Relaxed structures from a DFT study of XeF2 adsorbed on bare Ru(0001)

They can include metastable forms and reference structures, such as a clean host or a free molecule. Learned potentials proposed many of the starting structures, and made any amorphous part.

A slab (F2Ru64Xe), relaxed in r2SCAN+rVV10 with the first 32 atoms held:
67
Lattice="10.788 0 0 -5.394 9.3427 0 0 0 27" pbc="T T F"
Ru 0 1.557 5
Ru 2.697 1.557 5
Ru 5.394 1.557 5
Ru 8.091 1.557 5
Ru -1.349 3.893 5
Ru 1.349 3.893 5
Ru 4.045 3.893 5
Ru 6.743 3.893 5
Ru -2.697 6.229 5
Ru 0 6.229 5
Ru 2.697 6.229 5
Ru 5.394 6.229 5
Ru -4.045 8.564 5
Ru -1.349 8.564 5
Ru 1.349 8.564 5
Ru 4.045 8.564 5
Ru 1.349 0.779 7.126
Ru 4.045 0.779 7.126
Ru 6.743 0.779 7.126
Ru 9.44 0.779 7.126
Ru 0 3.114 7.126
Ru 2.697 3.114 7.126
Ru 5.394 3.114 7.126
Ru 8.091 3.114 7.126
Ru -1.349 5.45 7.126
Ru 1.349 5.45 7.126
Ru 4.045 5.45 7.126
Ru 6.743 5.45 7.126
Ru -2.697 7.786 7.126
Ru 0 7.786 7.126
Ru 2.697 7.786 7.126
Ru 5.394 7.786 7.126
Ru 1.357 3.888 9.249
Ru 6.749 3.888 9.212
Ru 4.053 8.559 9.213
Ru 0.003 1.557 9.251
Ru 2.701 1.551 9.252
Ru 5.393 1.552 9.257
Ru 8.11 1.56 9.263
Ru -1.34 3.883 9.25
Ru 4.05 3.877 9.261
Ru -2.693 6.231 9.252
Ru 0.007 6.219 9.252
Ru 2.694 6.226 9.263
Ru 5.412 6.231 9.272
Ru -4.034 8.555 9.252
Ru -1.342 8.559 9.253
Ru 1.353 8.552 9.256
Ru 9.452 0.744 11.297
Ru 1.373 0.795 11.291
Ru 4.041 0.764 11.297
Ru 6.717 0.756 11.276
Ru 0.018 3.124 11.293
Ru 2.675 3.084 11.29
Ru 5.417 3.104 11.296
Ru 8.07 3.136 11.301
Ru 1.318 5.436 11.293
Ru 4.026 5.43 11.309
Ru 6.769 5.416 11.294
Ru -1.321 5.464 11.29
Ru -2.684 7.79 11.293
Ru -0.007 7.781 11.294
Ru 2.705 7.803 11.298
Ru 5.381 7.819 11.299
F 6.74 3.899 12.956
F 4.076 8.514 12.958
Xe 4.035 5.425 14.246

A slab (F2Ru64Xe), relaxed in r2SCAN+rVV10 with the first 32 atoms held:
67
Lattice="10.788 0 0 -5.394 9.3427 0 0 0 27" pbc="T T F"
Ru 0 1.557 5
Ru 2.697 1.557 5
Ru 5.394 1.557 5
Ru 8.091 1.557 5
Ru -1.349 3.893 5
Ru 1.349 3.893 5
Ru 4.045 3.893 5
Ru 6.743 3.893 5
Ru -2.697 6.229 5
Ru 0 6.229 5
Ru 2.697 6.229 5
Ru 5.394 6.229 5
Ru -4.045 8.564 5
Ru -1.349 8.564 5
Ru 1.349 8.564 5
Ru 4.045 8.564 5
Ru 1.349 0.779 7.126
Ru 4.045 0.779 7.126
Ru 6.743 0.779 7.126
Ru 9.44 0.779 7.126
Ru 0 3.114 7.126
Ru 2.697 3.114 7.126
Ru 5.394 3.114 7.126
Ru 8.091 3.114 7.126
Ru -1.349 5.45 7.126
Ru 1.349 5.45 7.126
Ru 4.045 5.45 7.126
Ru 6.743 5.45 7.126
Ru -2.697 7.786 7.126
Ru 0 7.786 7.126
Ru 2.697 7.786 7.126
Ru 5.394 7.786 7.126
Ru 8.098 1.56 9.24
Ru 4.058 3.889 9.249
Ru -2.689 6.225 9.212
Ru 1.356 8.561 9.238
Ru 4.058 8.557 9.24
Ru 0.013 1.556 9.266
Ru 2.71 1.551 9.253
Ru 5.401 1.554 9.262
Ru -1.33 3.889 9.254
Ru 1.356 3.892 9.251
Ru 6.745 3.891 9.253
Ru 0.012 6.217 9.261
Ru 2.704 6.224 9.263
Ru 5.402 6.216 9.253
Ru -4.031 8.568 9.254
Ru -1.344 8.567 9.262
Ru 1.367 0.788 11.294
Ru 4.031 0.809 11.296
Ru 6.78 0.785 11.292
Ru 9.434 0.77 11.294
Ru 0.023 3.118 11.295
Ru 2.704 3.116 11.303
Ru 5.383 3.113 11.296
Ru 8.096 3.114 11.278
Ru -1.368 5.446 11.3
Ru 1.371 5.414 11.294
Ru 4.043 5.434 11.295
Ru 6.762 5.46 11.306
Ru -2.708 7.767 11.3
Ru 0.012 7.786 11.313
Ru 2.723 7.803 11.289
Ru 5.401 7.782 11.277
F 8.075 0.019 12.948
F -2.62 6.236 12.956
Xe 0.035 7.802 14.239

A slab (F2Ru64Xe), relaxed in rev-vdW-DF2 with the first 32 atoms held:
67
Lattice="10.8452 0 0 -5.4226 9.3922 0 0 0 27.1431" pbc="T T F"
Ru 0 1.565 5.026
Ru 2.711 1.565 5.026
Ru 5.423 1.565 5.026
Ru 8.134 1.565 5.026
Ru -1.356 3.914 5.026
Ru 1.356 3.914 5.026
Ru 4.066 3.914 5.026
Ru 6.779 3.914 5.026
Ru -2.711 6.262 5.026
Ru 0 6.262 5.026
Ru 2.711 6.262 5.026
Ru 5.423 6.262 5.026
Ru -4.066 8.609 5.026
Ru -1.356 8.609 5.026
Ru 1.356 8.609 5.026
Ru 4.066 8.609 5.026
Ru 1.356 0.783 7.164
Ru 4.066 0.783 7.164
Ru 6.779 0.783 7.164
Ru 9.49 0.783 7.164
Ru 0 3.131 7.164
Ru 2.711 3.131 7.164
Ru 5.423 3.131 7.164
Ru 8.134 3.131 7.164
Ru -1.356 5.479 7.164
Ru 1.356 5.479 7.164
Ru 4.066 5.479 7.164
Ru 6.779 5.479 7.164
Ru -2.711 7.827 7.164
Ru 0 7.827 7.164
Ru 2.711 7.827 7.164
Ru 5.423 7.827 7.164
Ru 0.01 1.564 9.314
Ru 2.723 1.56 9.3
Ru 5.429 1.562 9.309
Ru 8.14 1.571 9.288
Ru -1.34 3.911 9.302
Ru 1.363 3.914 9.298
Ru 4.077 3.91 9.296
Ru 6.781 3.912 9.3
Ru -2.704 6.259 9.262
Ru 0.01 6.251 9.309
Ru 2.717 6.258 9.311
Ru 5.429 6.252 9.3
Ru -4.055 8.613 9.302
Ru -1.352 8.612 9.311
Ru 1.361 8.606 9.288
Ru 4.079 8.602 9.288
Ru 8.137 3.131 11.34
Ru 2.736 7.839 11.349
Ru 5.428 7.823 11.339
Ru 1.373 0.79 11.355
Ru 4.053 0.812 11.357
Ru 6.809 0.792 11.352
Ru 9.487 0.777 11.354
Ru 0.02 3.135 11.356
Ru 2.717 3.132 11.363
Ru 5.413 3.129 11.357
Ru 1.377 5.445 11.355
Ru -1.373 5.473 11.362
Ru 4.064 5.465 11.355
Ru 6.793 5.486 11.365
Ru -2.724 7.812 11.361
Ru 0.01 7.827 11.376
F 8.118 0.017 13.021
F -2.622 6.273 13.035
Xe 0.036 7.844 14.329

A slab (F2Ru64Xe), relaxed in vdW-DF2 with the first 32 atoms held:
67
Lattice="11.1785 0 0 -5.5893 9.6809 0 0 0 27.9774" pbc="T T F"
Ru 0 1.613 5.181
Ru 2.795 1.613 5.181
Ru 5.589 1.613 5.181
Ru 8.384 1.613 5.181
Ru -1.398 4.034 5.181
Ru 1.398 4.034 5.181
Ru 4.191 4.034 5.181
Ru 6.987 4.034 5.181
Ru -2.795 6.455 5.181
Ru 0 6.455 5.181
Ru 2.795 6.455 5.181
Ru 5.589 6.455 5.181
Ru -4.191 8.874 5.181
Ru -1.398 8.874 5.181
Ru 1.398 8.874 5.181
Ru 4.191 8.874 5.181
Ru 1.398 0.807 7.384
Ru 4.191 0.807 7.384
Ru 6.987 0.807 7.384
Ru 9.782 0.807 7.384
Ru 0 3.227 7.384
Ru 2.795 3.227 7.384
Ru 5.589 3.227 7.384
Ru 8.384 3.227 7.384
Ru -1.398 5.647 7.384
Ru 1.398 5.647 7.384
Ru 4.191 5.647 7.384
Ru 6.987 5.647 7.384
Ru -2.795 8.068 7.384
Ru 0 8.068 7.384
Ru 2.795 8.068 7.384
Ru 5.589 8.068 7.384
Ru 0.011 1.611 9.605
Ru 2.803 1.604 9.588
Ru 5.594 1.61 9.6
Ru 8.386 1.618 9.574
Ru -1.392 4.027 9.601
Ru 1.4 4.032 9.582
Ru 4.202 4.03 9.578
Ru 6.996 4.028 9.58
Ru -2.795 6.449 9.57
Ru 0.015 6.448 9.569
Ru 2.799 6.451 9.598
Ru 5.596 6.452 9.578
Ru -4.188 8.872 9.596
Ru -1.39 8.879 9.573
Ru 1.399 8.87 9.588
Ru 4.204 8.863 9.574
Ru 1.402 0.813 11.704
Ru 4.182 0.843 11.718
Ru 7.012 0.814 11.704
Ru 9.786 0.803 11.705
Ru 0.019 3.226 11.704
Ru 2.795 3.233 11.701
Ru 5.591 3.246 11.7
Ru 8.38 3.252 11.7
Ru -1.396 5.643 11.701
Ru 1.425 5.615 11.699
Ru 4.199 5.634 11.703
Ru 6.958 5.629 11.699
Ru -0.025 8.034 11.691
Ru 5.611 8.047 11.699
Ru -2.796 8.059 11.705
Ru 2.808 8.068 11.705
F 8.328 0.014 13.403
F -1.373 7.303 13.402
Xe 4.488 0.655 15.273
